Relaxed structures: P-6m2 WN(0001) on Fm-3m Al(111)

1 cell of WN(0001) on 1 of Al(111), with [2-1-10] along [10-1]; the film is strained by −1.1% and −1.1% in the plane and +1.0% along its normal. The learned potential PET-MAD placed the film on the substrate, for up to three pairs of terminations. DFT then relaxed up to 6 Å on each side of the interface, with the rest of the substrate held and the rest of the film rigid, and the same atoms of each slab alone.

The interface (6 Al, 4 N and 4 W atoms), relaxed in r2SCAN+rVV10:
14
Lattice="2.8127 0 0 -1.4063 2.4359 0 0 0 38.4" pbc="T T F"
Al 1.405 0.803 7.451
Al 0.002 1.62 9.769
Al 0 0 12.066
Al 1.406 0.812 14.362
Al -0.006 1.624 16.646
Al 2.801 0.001 18.936
W 1.392 0.81 21.152
N -0.017 1.624 22.634
W 1.388 0.812 24.051
N -0.011 1.621 25.498
W 1.392 0.811 26.942
N -0.014 1.625 28.328
W 1.392 0.816 29.858
N -0.015 1.629 31.001

The strained slab of P-6m2 WN(0001) alone (4 N and 4 W atoms), relaxed in r2SCAN+rVV10:
8
Lattice="2.8127 0 0 -1.4063 2.4359 0 0 0 23.04" pbc="T T F"
W 1.373 0.81 6.583
N -0.04 1.625 8.024
W 1.378 0.806 9.448
N -0.018 1.612 10.906
W 1.389 0.8 12.353
N -0.017 1.613 13.738
W 1.389 0.804 15.269
N -0.018 1.618 16.412

The interface (6 Al, 4 N and 4 W atoms), relaxed in r2SCAN+rVV10:
14
Lattice="2.8127 0 0 -1.4063 2.4359 0 0 0 38.4" pbc="T T F"
Al 1.405 0.803 7.538
Al 0.002 1.62 9.857
Al 0 0 12.153
Al 1.406 0.812 14.45
Al -0.013 1.631 16.771
Al 2.8 0.006 19.087
N 2.802 0.004 20.995
W -0.013 1.629 22.251
N 2.801 0.005 23.672
W -0.01 1.627 25.131
N 2.804 0.003 26.574
W -0.008 1.632 28.031
N 2.804 0.008 29.424
W -0.011 1.632 30.859

The strained slab of P-6m2 WN(0001) alone (4 N and 4 W atoms), relaxed in r2SCAN+rVV10:
8
Lattice="2.8127 0 0 -1.4063 2.4359 0 0 0 23.04" pbc="T T F"
N 1.397 2.433 6.62
W -0.008 1.621 7.76
N 1.395 2.435 9.284
W -0.011 1.622 10.678
N 1.395 2.434 12.127
W -0.011 1.627 13.585
N 2.802 0.003 14.977
W -0.013 1.627 16.412
